Relaxed point defects in ZnInGeAs3 (Cm)

Each is one defect in a periodic cell, named by the atoms that it adds and removes. Nearby atoms may have rearranged, and its site needn't be the most stable one. Unless it was free, the lattice is the bulk crystal's, which may come from another functional.

One interstitial As atom (As25Ge8In8Zn8, charge -2, atomic moments summing to 0.5 μB), loosely relaxed in r2SCAN+rVV10:
49
Lattice="2.4732 8.1638 -5.2507 2.4732 -8.1638 -5.2507 -11.0573 0 -5.2352" pbc="T T T"
Ge -5.566 2.053 -12.608
As -3.144 -1.966 -12.508
Ge -5.53 -2.006 -12.357
As -6.243 0.097 -11.201
As -6.113 4.064 -11.225
As -6.222 -4.083 -11.145
Zn -2.166 2.135 -10.593
Zn -1.825 -1.94 -10.444
Zn -8.414 4.103 -10.377
As -3.772 4.067 -10.301
As -1.03 4.062 -9.51
As -2.278 -4.066 -9.321
As -2.302 0.114 -9.299
As -9.045 2.05 -9.289
As -9.063 6.123 -9.253
In -4.89 0.127 -8.952
In -4.866 -4.095 -8.889
In 1.79 2.186 -8.894
In 1.886 -2.004 -8.839
In -4.331 4.018 -7.838
As -5.606 -6.237 -7.603
As -5.606 -1.97 -7.581
As 1.18 -4.083 -7.441
As 1.225 0.094 -7.446
Ge -8.042 -2.073 -7.346
Ge -1.229 -4.071 -7.153
Ge -1.177 0.025 -7.166
As -5.642 1.885 -7.176
As 1.311 4.098 -7.156
Ge -8.031 1.998 -7.121
Ge -1.202 4.102 -7.134
As -8.749 -0.102 -5.959
As -2.02 -6.134 -5.943
As -2.013 -2.009 -5.936
As -1.906 2.03 -5.88
As -1.895 6.172 -5.863
Zn 2.454 -4.085 -5.366
Zn -4.599 -2.164 -5.345
Zn 2.444 0.044 -5.33
Zn -4.284 1.954 -5.131
As 1.884 -6.133 -4.226
As 1.904 -2.031 -4.232
As -4.748 -0.135 -4.044
In -7.345 -0.155 -3.735
In -0.659 -2.155 -3.643
In -0.58 2.015 -3.612
As -1.245 -0.073 -2.192
Ge -3.644 -0.01 -1.908
Zn -0.056 -0.05 -0.065

One interstitial Ge atom (As24Ge9In8Zn8, charge +4), relaxed in r2SCAN+rVV10:
49
Lattice="2.4732 8.1638 -5.2507 2.4732 -8.1638 -5.2507 -11.0573 0 -5.2352" pbc="T T T"
As -3.068 -1.987 -12.574
As -2.989 2.006 -12.619
Ge -5.465 -2.056 -12.382
Ge -5.364 1.901 -12.356
As -6.144 4.068 -11.227
As -6.082 -4.097 -11.111
As -6.152 -0.076 -11.07
Zn -8.428 -4.071 -10.616
Zn -8.52 0.148 -10.617
Zn -1.8 -2.067 -10.486
Zn -1.813 2.016 -10.491
Zn -8.614 4.109 -10.387
As -2.348 4.061 -9.361
As -2.246 -4.099 -9.297
As -9.044 -1.983 -9.277
As -2.211 -0.023 -9.306
As -9.051 2.031 -9.264
As -9.051 6.179 -9.253
As -9.082 -6.172 -9.236
In 1.899 -2.097 -8.881
In 1.699 1.886 -8.854
In -4.802 -4.091 -8.811
In -4.763 -0.015 -8.845
In -4.851 4.082 -8.619
As -5.435 -2.035 -7.358
As -5.541 1.965 -7.355
As 1.227 -4.083 -7.346
As 1.185 -0.113 -7.343
As 1.207 4.087 -7.345
Ge -1.17 -4.076 -7.158
Ge -1.311 4.086 -7.204
Ge -7.804 -1.924 -7.132
Ge -1.213 -0.014 -7.137
Ge -7.93 2.032 -7.142
As -1.933 -6.091 -5.928
As -1.946 -2.067 -5.923
As -1.889 2.048 -5.906
As -1.899 6.114 -5.906
As -8.616 0.039 -5.841
Zn -4.268 2.057 -5.266
Zn -4.296 -2.042 -5.209
As -4.71 0.015 -4.061
In -0.745 -1.88 -3.622
In -7.26 -0.017 -3.59
In -0.575 2.099 -3.631
Ge 1.197 -4.064 -2.919
As -1.294 0.107 -2.105
Ge -3.695 0.021 -1.896
Zn 0.069 -0.105 -0.149

One interstitial Ge atom (As24Ge9In8Zn8, charge +2), loosely relaxed in r2SCAN+rVV10:
49
Lattice="2.4732 8.1638 -5.2507 2.4732 -8.1638 -5.2507 -11.0573 0 -5.2352" pbc="T T T"
As -3.076 -2.044 -12.604
As -3.084 2.04 -12.623
Ge -5.488 -2.004 -12.457
Ge -5.509 2.048 -12.372
As -6.283 -4.089 -11.32
As -6.189 -0.014 -11.126
As -6.235 4.078 -11.132
Zn -1.786 -2.086 -10.53
Zn -1.843 1.89 -10.367
As -9.029 -6.124 -9.286
As -2.318 -4.077 -9.281
As -9.032 -2.032 -9.28
As -9.049 2.005 -9.341
As -9.042 6.164 -9.339
As -2.3 -0.116 -9.24
As -2.357 4.08 -9.236
In -5.008 -4.099 -9.106
In 1.929 -2.024 -8.867
In -4.868 0.001 -8.844
In 1.939 2.034 -8.793
In -4.97 4.072 -8.845
As 1.314 -4.08 -7.391
As -5.563 -2.075 -7.381
As 1.218 -0.022 -7.369
As -5.549 2.022 -7.353
As 1.257 4.077 -7.348
Ge -1.071 -4.072 -7.176
Ge -7.962 1.994 -7.212
Ge -7.986 -2.06 -7.124
Ge -1.18 0.013 -7.123
Ge -1.132 4.078 -7.137
Ge -3.842 -4.09 -6.516
As -8.656 0.001 -5.88
As -1.906 2.061 -5.894
As -1.892 6.097 -5.889
As -1.846 -6.128 -5.849
As -1.836 -2.026 -5.833
Zn -11.03 0.029 -5.271
Zn 2.493 -0.025 -5.291
Zn -4.274 2.083 -5.267
Zn 2.445 -4.076 -5.219
Zn 2.453 4.084 -5.216
Zn -4.302 -1.901 -5.128
As -4.766 0.1 -3.99
In -7.335 -0.029 -3.597
In -0.552 2.033 -3.627
In -0.537 -2.024 -3.517
As -1.249 0.036 -2.112
Ge -3.647 -0.015 -1.873

One interstitial Ge atom (As24Ge9In8Zn8, charge +1, atomic moments summing to 0.6 μB), relaxed in r2SCAN+rVV10:
49
Lattice="2.4732 8.1638 -5.2507 2.4732 -8.1638 -5.2507 -11.0573 0 -5.2352" pbc="T T T"
As -3.073 -2.052 -12.605
As -3.108 2.03 -12.637
Ge -5.491 -2.023 -12.445
Ge -5.521 2.016 -12.4
As -6.265 -4.091 -11.264
As -6.232 4.071 -11.156
As -6.195 -0.022 -11.124
Zn -1.793 -2.059 -10.509
Zn -1.819 1.877 -10.425
As -9.043 -6.136 -9.308
As -2.319 -4.073 -9.303
As -9.039 -2.042 -9.295
As -9.064 2.009 -9.322
As -2.332 4.077 -9.255
As -9.067 6.139 -9.323
As -2.297 -0.08 -9.228
In -4.984 -4.094 -9.024
In -4.959 4.073 -8.862
In 1.895 -2.032 -8.839
In -4.872 0.007 -8.839
In 1.927 2.034 -8.84
As 1.25 -4.08 -7.367
As -5.562 -2.056 -7.374
As 1.238 0.015 -7.374
As -5.548 2.033 -7.352
As 1.26 4.074 -7.368
Ge -7.965 2.006 -7.194
Ge -1.158 -4.082 -7.145
Ge -7.982 -2.047 -7.145
Ge -1.16 0.102 -7.108
Ge -1.131 4.092 -7.14
Ge -3.728 -4.079 -6.423
As -1.826 -6.222 -5.891
As -1.802 -1.945 -5.885
As -8.668 -0.006 -5.882
As -1.904 2.12 -5.885
As -1.894 6.074 -5.886
Zn 2.485 -0.019 -5.283
Zn -4.275 2.073 -5.256
Zn 2.45 -4.087 -5.233
Zn -4.255 -1.885 -5.154
Zn 2.457 4.074 -5.227
As -4.771 0.082 -3.984
In -0.549 -2.029 -3.56
In -7.352 -0.025 -3.595
In -0.574 2.05 -3.605
As -1.237 0.011 -2.121
Ge -3.634 -0.086 -1.872
Zn 0.014 0.001 -0.029

One interstitial In atom (As24Ge8In9Zn8, charge +3), relaxed in r2SCAN+rVV10:
49
Lattice="2.4732 8.1638 -5.2507 2.4732 -8.1638 -5.2507 -11.0573 0 -5.2352" pbc="T T T"
As -3.105 2.03 -12.653
As -3.07 -2.049 -12.588
Ge -5.479 -1.98 -12.469
Ge -5.535 2.047 -12.365
As -6.308 -4.085 -11.388
As -6.198 -0.012 -11.128
As -6.232 4.08 -11.125
Zn -1.82 -2.105 -10.495
Zn -8.604 -4.086 -10.403
Zn -1.855 1.926 -10.37
Zn -8.598 4.082 -10.446
As -9.051 -6.144 -9.276
As -9.039 -2.026 -9.276
As -2.296 -0.097 -9.268
As -9.031 1.997 -9.349
As -9.026 6.168 -9.348
As -2.351 -4.084 -9.183
As -2.354 4.084 -9.218
In -5.179 -4.087 -9.128
In 1.947 -1.999 -8.887
In -4.863 0.039 -8.862
In 1.923 2.031 -8.75
In -4.969 4.073 -8.84
As 1.45 -4.085 -7.402
As -5.579 -2.045 -7.398
As 1.197 -0.037 -7.352
As -5.544 2.031 -7.338
As 1.243 4.077 -7.328
Ge -0.904 -4.081 -7.18
Ge -7.953 1.974 -7.221
Ge -8.006 -2.053 -7.113
Ge -1.202 0.036 -7.139
Ge -1.141 4.083 -7.118
In -3.752 -4.085 -6.622
As -1.788 -6.098 -5.862
As -1.794 -2.065 -5.859
As -8.669 0.008 -5.878
As -1.919 2.074 -5.872
As -1.92 6.093 -5.873
Zn -11.034 0.03 -5.277
Zn 2.49 -0.029 -5.291
Zn -4.295 2.103 -5.243
Zn -4.32 -1.925 -5.117
As -4.766 0.095 -4.015
In -7.335 -0.057 -3.61
In -0.528 1.991 -3.633
In -0.541 -2.04 -3.5
As -1.271 0.022 -2.102
Ge -3.671 -0.035 -1.887

One interstitial In atom (As24Ge8In9Zn8, charge +1), relaxed in r2SCAN+rVV10:
49
Lattice="2.4732 8.1638 -5.2507 2.4732 -8.1638 -5.2507 -11.0573 0 -5.2352" pbc="T T T"
As -3.097 2.031 -12.589
As -3.174 -2.265 -12.455
Ge -5.59 -2.077 -12.401
Ge -5.505 2.036 -12.38
As -6.228 -0.019 -11.151
As -6.218 4.098 -11.155
As -6.227 -4.082 -11.107
Zn -1.765 -2.057 -10.451
Zn 4.922 0.016 -10.472
Zn -1.804 2.043 -10.506
As -9.082 -6.126 -9.259
As -9.05 -2.04 -9.327
As -2.283 -0.005 -9.325
As -2.284 4.082 -9.315
As -9.06 6.102 -9.328
As -2.281 -4.055 -9.217
In 1.902 -2.075 -8.879
In -4.856 -0.01 -8.919
In -4.858 4.084 -8.919
In 1.888 2.036 -8.826
In -4.958 -3.803 -8.639
In -4.951 7.866 -8.642
As -5.524 2.036 -7.464
As 1.244 -4.088 -7.359
As 1.22 -0.038 -7.419
As 1.227 4.111 -7.419
Ge -8.035 2.034 -7.337
As -5.635 -1.832 -7.208
Ge -1.173 -0.029 -7.201
Ge -1.164 4.119 -7.199
Ge -1.158 -4.083 -7.099
Ge -8.055 -2.01 -7.15
As -1.892 -6.12 -5.857
As -1.89 -2.022 -5.889
As -1.765 2.049 -5.937
As -1.897 6.113 -5.902
As -8.712 -0.011 -5.847
Zn 2.455 -0.036 -5.331
Zn -4.045 2.054 -5.298
Zn 2.465 4.097 -5.327
Zn 2.46 -4.118 -5.236
Zn -4.235 -2.043 -5.207
In -6.677 2.037 -4.822
As 1.93 2.028 -4.223
As -4.752 -0.023 -3.997
In -0.558 -2.007 -3.614
In -0.589 2.036 -3.574
As -1.242 0.003 -2.096
Ge -3.641 0.014 -1.864

One interstitial In atom (As24Ge8In9Zn8, charge +2, atomic moments summing to 0.6 μB), loosely relaxed in r2SCAN+rVV10:
49
Lattice="2.4732 8.1638 -5.2507 2.4732 -8.1638 -5.2507 -11.0573 0 -5.2352" pbc="T T T"
As -3.073 -2.045 -12.597
As -3.118 2.016 -12.635
Ge -5.48 -1.988 -12.467
Ge -5.533 2.037 -12.379
As -6.302 -4.088 -11.377
As -6.198 -0.016 -11.128
As -6.228 4.078 -11.127
Zn -1.806 -2.089 -10.509
Zn -8.597 4.085 -10.456
Zn -8.605 -4.078 -10.436
Zn -1.853 1.905 -10.353
As -9.049 -6.127 -9.289
As -2.348 -4.076 -9.25
As -9.048 -2.034 -9.282
As -9.028 1.999 -9.349
As -9.025 6.17 -9.35
As -2.301 -0.11 -9.234
As -2.354 4.079 -9.201
In -5.131 -4.093 -9.124
In 1.951 -1.999 -8.878
In -4.872 0.017 -8.851
In 1.927 2.044 -8.78
In -4.959 4.072 -8.832
As 1.411 -4.08 -7.411
As -5.589 -2.043 -7.39
As 1.222 -0.018 -7.366
As -5.545 2.026 -7.343
As 1.23 4.078 -7.332
Ge -0.959 -4.079 -7.197
Ge -7.953 1.979 -7.218
Ge -8.003 -2.052 -7.128
Ge -1.174 0.023 -7.119
Ge -1.161 4.078 -7.103
In -3.754 -4.088 -6.606
As -1.814 -6.131 -5.852
As -8.667 0.004 -5.881
As -1.913 2.056 -5.869
As -1.904 6.103 -5.865
As -1.807 -2.031 -5.846
Zn -11.033 0.036 -5.277
Zn 2.49 -0.032 -5.291
Zn -4.288 2.089 -5.245
Zn -4.317 -1.914 -5.107
As -4.77 0.099 -3.984
In -7.344 -0.036 -3.601
In -0.527 2.003 -3.633
In -0.547 -2.039 -3.515
As -1.25 0.023 -2.114
Ge -3.646 -0.024 -1.868

As in place of one Zn atom (As25Ge8In8Zn7, charge +3), relaxed in r2SCAN+rVV10:
48
Lattice="2.4732 8.1638 -5.2507 2.4732 -8.1638 -5.2507 -11.0573 0 -5.2352" pbc="T T T"
As -3.036 -2.084 -12.611
As -3.045 2.068 -12.625
Ge -5.42 -1.981 -12.385
Ge -5.428 1.982 -12.387
As -6.176 -4.022 -11.154
As -6.195 -0.001 -11.119
As -6.17 4.023 -11.142
Zn -1.825 -2.034 -10.474
Zn -8.574 0.002 -10.503
Zn -1.829 2.038 -10.492
As -9.086 -6.066 -9.295
As -2.309 -4.062 -9.286
As -9.06 -2.059 -9.306
As -2.298 0.005 -9.3
As -9.061 2.058 -9.307
As -2.303 4.059 -9.285
As -9.077 6.067 -9.294
In 1.804 -2.007 -8.851
In 1.799 1.996 -8.85
In -4.874 -4.03 -8.83
In -4.862 -0.009 -8.821
In -4.866 4.018 -8.822
As 1.194 -4.069 -7.38
As 1.203 4.062 -7.381
As -5.57 -2.017 -7.312
As 1.194 -0.007 -7.332
As -5.574 1.998 -7.313
Ge -1.221 -4.06 -7.154
Ge -7.973 -2.128 -7.178
Ge -1.224 -0.002 -7.153
Ge -7.975 2.125 -7.181
Ge -1.211 4.059 -7.153
As -1.927 -6.1 -5.889
As -1.939 -2.028 -5.879
As -8.594 -0.003 -5.857
As -1.93 2.028 -5.879
As -1.926 6.099 -5.889
Zn 2.521 -4.047 -5.36
Zn 2.526 4.047 -5.36
As -11.03 -0.004 -5.265
Zn -4.306 -2.066 -5.212
Zn -4.298 2.072 -5.222
As -4.687 0.005 -4.041
In -0.565 -2.125 -3.635
In -0.564 2.12 -3.628
In -7.259 -0.01 -3.478
As -1.255 -0.005 -2.164
Ge -3.719 -0.001 -1.83

As in place of one Zn atom (As25Ge8In8Zn7, charge +1, atomic moments summing to 1.1 μB), loosely relaxed in r2SCAN+rVV10:
48
Lattice="2.4732 8.1638 -5.2507 2.4732 -8.1638 -5.2507 -11.0573 0 -5.2352" pbc="T T T"
As -6.138 -0.012 -15.504
As -3.067 -2.033 -12.608
As -3.067 2.05 -12.605
Ge -5.462 -2.028 -12.347
Ge -5.461 2.052 -12.328
As -6.168 -4.09 -11.13
As -6.189 0.006 -11.112
As -6.159 4.116 -11.099
Zn -8.537 4.088 -10.576
Zn -1.819 -2.036 -10.495
Zn -8.57 0.004 -10.485
Zn -1.823 2.022 -10.492
As -2.287 -4.09 -9.325
As -9.033 -2.072 -9.319
As -2.291 -0.008 -9.293
As -9.036 2.078 -9.319
As -2.259 4.081 -9.313
As -9.142 -6.023 -9.181
As -9.169 6.007 -9.182
In -4.852 -4.083 -8.839
In 1.75 -2.046 -8.824
In -4.858 -0.003 -8.825
In 1.775 2.014 -8.841
In -4.819 4.102 -8.825
As 1.178 -4.125 -7.374
As -5.527 -2.052 -7.363
As -5.505 2.058 -7.377
As 1.21 4.096 -7.389
As 1.189 -0.007 -7.331
Ge -1.231 -4.106 -7.171
Ge -7.93 -2.074 -7.185
Ge -7.907 2.096 -7.199
Ge -1.2 4.084 -7.159
Ge -1.22 0 -7.145
As -1.926 -6.149 -5.912
As -1.916 -2.052 -5.907
As -8.614 0.023 -5.931
As -1.904 2.046 -5.884
As -1.92 6.129 -5.911
Zn 2.512 -4.091 -5.337
Zn -4.281 -2.041 -5.255
Zn -4.278 2.038 -5.26
As -4.778 0 -4.075
In -0.555 -2.076 -3.66
In -7.355 0.01 -3.571
In -0.55 2.046 -3.626
As -1.243 -0.03 -2.179
Ge -3.676 -0.01 -1.935

Zn in place of one As atom (As23Ge8In8Zn9, charge +1), loosely relaxed in r2SCAN+rVV10:
48
Lattice="2.4732 8.1638 -5.2507 2.4732 -8.1638 -5.2507 -11.0573 0 -5.2352" pbc="T T T"
Zn -6.114 0.008 -15.693
As -3.155 -2.044 -12.564
As -3.131 2.04 -12.57
Ge -5.576 -2.158 -12.278
Ge -5.545 2.172 -12.264
Zn -6.145 0.006 -11.277
As -6.203 -4.221 -11.124
As -6.199 4.225 -11.12
Zn -1.811 -2.049 -10.526
Zn -1.798 2.066 -10.529
As -2.285 -4.082 -9.316
As -9.014 -2.091 -9.316
As -2.24 0.01 -9.333
As -9.008 2.098 -9.314
As -2.301 4.094 -9.321
As -9.038 -6.126 -9.205
As -9.055 6.129 -9.231
In -4.855 -4.162 -8.86
In 1.901 -2.072 -8.876
In 1.91 2.059 -8.871
In -4.869 4.16 -8.842
In -4.739 0.001 -8.625
As 1.232 -4.1 -7.371
As -5.553 -2.108 -7.397
As 1.239 -0.01 -7.415
As -5.554 2.095 -7.384
As 1.222 4.084 -7.379
Ge -1.183 -4.098 -7.18
Ge -7.954 -1.979 -7.156
Ge -1.179 0.001 -7.155
Ge -7.957 1.979 -7.151
Ge -1.192 4.106 -7.185
As -1.896 -6.125 -5.903
As -1.888 -2.043 -5.904
As -8.672 0.001 -5.874
As -1.881 2.049 -5.904
As -1.902 6.134 -5.906
Zn 2.48 -4.151 -5.273
Zn -4.273 -2.02 -5.272
Zn -4.256 2.027 -5.252
Zn 2.482 4.156 -5.285
Zn 2.167 0.004 -5.177
As -4.81 -0.002 -4.057
In -0.575 -2.033 -3.605
In -0.557 2.031 -3.609
In -7.393 -0.006 -3.537
As -1.231 0.003 -2.101
Ge -3.658 0.003 -1.936

Zn in place of one As atom (As23Ge8In8Zn9, charge -3), loosely relaxed in r2SCAN+rVV10:
48
Lattice="2.4732 8.1638 -5.2507 2.4732 -8.1638 -5.2507 -11.0573 0 -5.2352" pbc="T T T"
Ge -5.501 1.984 -12.452
Ge -5.495 -1.974 -12.447
Zn -6.478 0.001 -11.498
As -6.168 -3.982 -11.136
As -6.148 3.992 -11.13
Zn -8.53 3.996 -10.586
Zn -1.901 -1.935 -10.486
Zn -1.905 1.939 -10.487
Zn -8.342 0.015 -10.012
As -8.978 -6.024 -9.407
As -8.973 6.027 -9.401
As -2.282 -4.064 -9.292
As -2.678 0.005 -9.27
As -2.264 4.068 -9.292
As -9.095 -2.091 -9.166
As -9.103 2.106 -9.163
In -5.38 -0.002 -9.126
In -4.87 -4.009 -8.83
In 2.021 -1.962 -8.81
In 2.02 1.958 -8.8
In -4.848 4.005 -8.829
As -5.539 -6.073 -7.407
As 1.182 -4.034 -7.404
Ge -1.011 -0.001 -7.415
As 1.194 4.032 -7.399
As -5.537 6.066 -7.41
As -5.564 -1.981 -7.328
As -5.57 1.982 -7.335
Ge -1.23 -4.072 -7.11
As 1.722 -0.008 -7.083
Ge -1.219 4.069 -7.107
Ge -7.961 -2.109 -7.038
Ge -7.967 2.117 -7.035
As -1.873 -1.977 -5.93
As -8.656 0.004 -5.856
As -1.884 1.974 -5.929
As -1.926 -6.166 -5.808
As -1.922 6.164 -5.816
Zn 2.507 -3.987 -5.353
Zn -4.262 2.048 -5.252
Zn -4.25 -2.041 -5.247
Zn -11.046 0 -5.231
As -4.754 0.003 -4.028
In -0.63 -2.06 -3.602
In -7.34 0 -3.556
In -0.639 2.059 -3.602
As -1.267 -0.002 -2.116
Ge -3.679 0.001 -1.876

Zn in place of one As atom (As23Ge8In8Zn9, charge +2, atomic moments summing to 0.6 μB), relaxed in r2SCAN+rVV10:
48
Lattice="2.4732 8.1638 -5.2507 2.4732 -8.1638 -5.2507 -11.0573 0 -5.2352" pbc="T T T"
Zn -5.885 0.01 -15.526
As -3.092 -2.057 -12.634
As -3.081 2.054 -12.644
Ge -5.498 -2.022 -12.445
Ge -5.483 2.024 -12.429
As -6.199 -4.057 -11.159
As -6.169 0 -11.158
As -6.178 4.071 -11.153
Zn -1.92 -2.054 -10.484
Zn -8.532 0.019 -10.548
Zn -1.897 2.065 -10.498
As -9.116 -6.096 -9.315
As -2.313 -4.107 -9.304
As -8.944 -2.013 -9.319
As -2.303 0.012 -9.316
As -8.96 2.044 -9.318
As -2.306 4.101 -9.293
In -4.882 -4.067 -8.862
In 1.832 -2.079 -8.831
In -4.878 -0.005 -8.842
In 1.836 2.072 -8.833
In -4.88 4.064 -8.849
As 1.191 -4.196 -7.365
As 1.205 -0.003 -7.366
As 1.192 4.188 -7.365
As -5.517 -2.046 -7.346
As -5.514 2.034 -7.346
Ge -1.231 -4.119 -7.161
Ge -1.202 -0.002 -7.183
Ge -7.92 -2.059 -7.145
Ge -7.919 2.074 -7.149
Ge -1.229 4.098 -7.142
As -1.979 -6.107 -5.857
As -1.906 -2.025 -5.904
As -8.598 0.008 -5.906
As -1.905 2.009 -5.884
As -1.996 6.091 -5.847
Zn 2.48 -4.089 -5.292
Zn 2.503 4.095 -5.312
Zn -4.284 -2.028 -5.228
Zn -4.287 2.014 -5.227
As 1.935 6.098 -4.108
As -4.742 -0.007 -4.01
In -0.439 -2.043 -3.701
In -0.449 2.021 -3.68
In -7.317 -0.008 -3.559
Zn -1.323 -0.014 -1.96
Ge -3.77 -0.015 -1.805

Zn in place of one As atom (As23Ge8In8Zn9, charge -2, atomic moments summing to 0.5 μB), relaxed in r2SCAN+rVV10:
48
Lattice="2.4732 8.1638 -5.2507 2.4732 -8.1638 -5.2507 -11.0573 0 -5.2352" pbc="T T T"
Zn -6.108 -0.006 -15.723
As -3.104 -2.086 -12.653
As -3.101 2.081 -12.654
Ge -5.544 -1.98 -12.4
Ge -5.544 1.988 -12.405
As -6.18 -4.046 -11.155
Zn -6.193 0.005 -11.22
As -6.166 4.051 -11.149
Zn -8.539 4.053 -10.556
Zn -1.869 -1.977 -10.526
Zn -1.858 1.994 -10.538
Zn -8.489 0.002 -10.313
As -9.025 -6.067 -9.358
As -2.287 -4.048 -9.294
As -2.454 0.014 -9.28
As -2.274 4.054 -9.288
As -9.027 6.063 -9.349
As -9.045 -2.071 -9.237
As -9.045 2.073 -9.238
In -4.879 -4.04 -8.851
In 1.947 -2.002 -8.859
In -5.141 0.001 -8.912
In 1.95 1.998 -8.848
In -4.863 4.036 -8.845
As 1.203 -4.045 -7.394
As 1.211 4.047 -7.392
As -5.538 -2.038 -7.299
As 1.332 -0.007 -7.271
As -5.539 2.035 -7.299
Ge -1.149 0.002 -7.234
Ge -1.209 -4.067 -7.142
Ge -7.948 -2.071 -7.082
Ge -7.95 2.073 -7.081
Ge -1.199 4.07 -7.134
As -1.918 -6.138 -5.869
As -1.888 -2.012 -5.883
As -8.661 0.002 -5.873
As -1.881 2.016 -5.878
As -1.924 6.144 -5.872
Zn 2.505 -4.05 -5.323
Zn -4.271 -2.052 -5.21
Zn -4.266 2.062 -5.219
As -4.771 0.007 -4.04
In -0.572 -2.053 -3.589
In -7.361 -0.001 -3.555
In -0.569 2.053 -3.58
As -1.256 -0.003 -2.118
Ge -3.672 0.001 -1.905

Zn in place of one Ge atom (As24Ge7In8Zn9, charge -2), relaxed in r2SCAN+rVV10:
48
Lattice="2.4732 8.1638 -5.2507 2.4732 -8.1638 -5.2507 -11.0573 0 -5.2352" pbc="T T T"
As -3.071 -2.018 -12.584
As -3.069 2.007 -12.583
Ge -5.487 -2.043 -12.409
Ge -5.485 2.037 -12.407
As -6.193 -4.102 -11.137
As -6.195 -0.003 -11.123
As -6.193 4.101 -11.14
Zn -1.763 -2.085 -10.464
Zn -1.765 2.087 -10.463
As -9.076 -6.151 -9.285
As -2.302 -4.108 -9.272
As -9.058 -2.051 -9.311
As -2.273 -0.001 -9.299
As -9.056 2.049 -9.314
As -2.31 4.108 -9.271
As -9.079 6.148 -9.288
In 1.843 -2.088 -8.87
In 1.845 2.075 -8.871
In -4.872 -4.128 -8.834
In -4.847 -0.004 -8.837
In -4.879 4.119 -8.835
As 1.206 -4.108 -7.352
As -5.536 -2.065 -7.381
As 1.215 -0.006 -7.395
As -5.539 2.054 -7.382
As 1.201 4.093 -7.354
Ge -7.949 -2.032 -7.175
Ge -7.953 2.027 -7.176
Ge -1.218 -4.109 -7.107
Ge -1.201 -0.001 -7.136
Ge -1.224 4.104 -7.107
As -1.902 -6.122 -5.895
As -1.901 -2.039 -5.877
As -8.645 -0.002 -5.876
As -1.905 2.038 -5.876
As -1.901 6.12 -5.895
Zn 2.473 -4.112 -5.255
Zn 2.467 -0.002 -5.283
Zn 2.472 4.11 -5.259
Zn -4.302 -2.002 -5.245
Zn -4.309 1.999 -5.246
As -4.733 -0.002 -4.027
In -0.579 -1.995 -3.557
In -7.262 -0.004 -3.611
In -0.579 1.984 -3.562
As -1.289 -0.005 -2.102
Zn -3.687 0.004 -1.885
Zn 0.022 0 -0.079

Zn in place of one Ge atom (As24Ge7In8Zn9, charge -1, atomic moments summing to 0.6 μB), relaxed in r2SCAN+rVV10:
48
Lattice="2.4732 8.1638 -5.2507 2.4732 -8.1638 -5.2507 -11.0573 0 -5.2352" pbc="T T T"
As -3.071 -2.036 -12.578
As -3.06 2.004 -12.584
Ge -5.493 -2.047 -12.407
Ge -5.481 2.031 -12.398
As -6.196 -4.099 -11.136
As -6.193 -0.006 -11.121
As -6.192 4.091 -11.133
Zn -1.764 -2.087 -10.463
Zn -1.76 2.079 -10.469
As -9.076 -6.127 -9.275
As -2.302 -4.119 -9.274
As -9.069 -2.048 -9.309
As -2.268 0.001 -9.304
As -9.046 2.048 -9.312
As -2.299 4.117 -9.284
As -9.08 6.143 -9.29
In 1.844 -2.081 -8.864
In 1.85 2.078 -8.853
In -4.873 -4.132 -8.84
In -4.847 -0.008 -8.837
In -4.871 4.102 -8.835
As 1.208 -4.105 -7.356
As -5.556 -2.07 -7.397
As 1.22 -0.006 -7.389
As -5.545 2.044 -7.376
As 1.201 4.102 -7.346
Ge -7.971 -2.036 -7.167
Ge -7.964 2.024 -7.164
Ge -1.216 -4.104 -7.112
Ge -1.198 0.002 -7.141
Ge -1.224 4.109 -7.115
As -1.881 -6.114 -5.888
As -1.906 -2.034 -5.888
As -8.662 -0.004 -5.869
As -1.89 2.044 -5.883
As -1.893 6.125 -5.898
Zn 2.474 -4.101 -5.263
Zn -4.313 -2.001 -5.28
Zn 2.471 -0.005 -5.279
Zn -4.285 2.01 -5.262
Zn 2.474 4.107 -5.258
As -4.729 -0.002 -4.047
In -0.596 -2.005 -3.571
In -7.27 -0.022 -3.593
In -0.571 1.993 -3.568
As -1.275 0.001 -2.104
Zn -3.703 0.009 -1.875
Zn 0.002 0.014 -0.04

Zn in place of one In atom (As24Ge8In7Zn9, charge -1), relaxed in r2SCAN+rVV10:
48
Lattice="2.4732 8.1638 -5.2507 2.4732 -8.1638 -5.2507 -11.0573 0 -5.2352" pbc="T T T"
As -3.041 -1.912 -12.697
As -3.044 1.899 -12.694
Ge -5.437 -2.037 -12.409
Ge -5.44 2.029 -12.408
As -6.167 -4.074 -11.126
As -6.188 -0.004 -11.134
As -6.167 4.072 -11.125
Zn -1.857 -2.041 -10.552
Zn -1.857 2.043 -10.551
Zn -8.554 -4.077 -10.488
Zn -8.573 -0.002 -10.496
Zn -8.554 4.072 -10.487
As -9.051 -6.126 -9.288
As -2.301 -4.083 -9.315
As -9.056 -2.037 -9.271
As -2.294 0 -9.305
As -9.055 2.032 -9.27
As -2.302 4.084 -9.316
As -9.048 6.122 -9.29
In 1.902 -2.052 -8.857
In 1.898 2.04 -8.856
In -4.879 -4.14 -8.803
In -4.874 -0.008 -8.832
In -4.879 4.125 -8.802
As 1.211 -4.081 -7.358
As -5.551 -2.064 -7.361
As 1.216 -0.007 -7.374
As -5.549 2.047 -7.362
As 1.21 4.067 -7.356
Ge -1.212 -4.078 -7.165
Ge -1.201 -0.003 -7.159
Ge -1.212 4.073 -7.166
Ge -7.965 -2.016 -7.113
Ge -7.964 2.009 -7.113
As -1.919 -6.125 -5.89
As -1.918 -2.034 -5.876
As -1.918 2.032 -5.877
As -1.918 6.121 -5.889
As -8.585 -0.002 -5.755
Zn -4.314 -1.991 -5.227
Zn -10.995 0.001 -5.25
Zn -4.314 1.993 -5.227
As -4.932 0.001 -4.014
In -0.581 -2.045 -3.584
Zn -7.356 -0.004 -3.597
In -0.581 2.032 -3.586
As -1.27 -0.007 -2.103
Ge -3.704 -0.003 -1.945
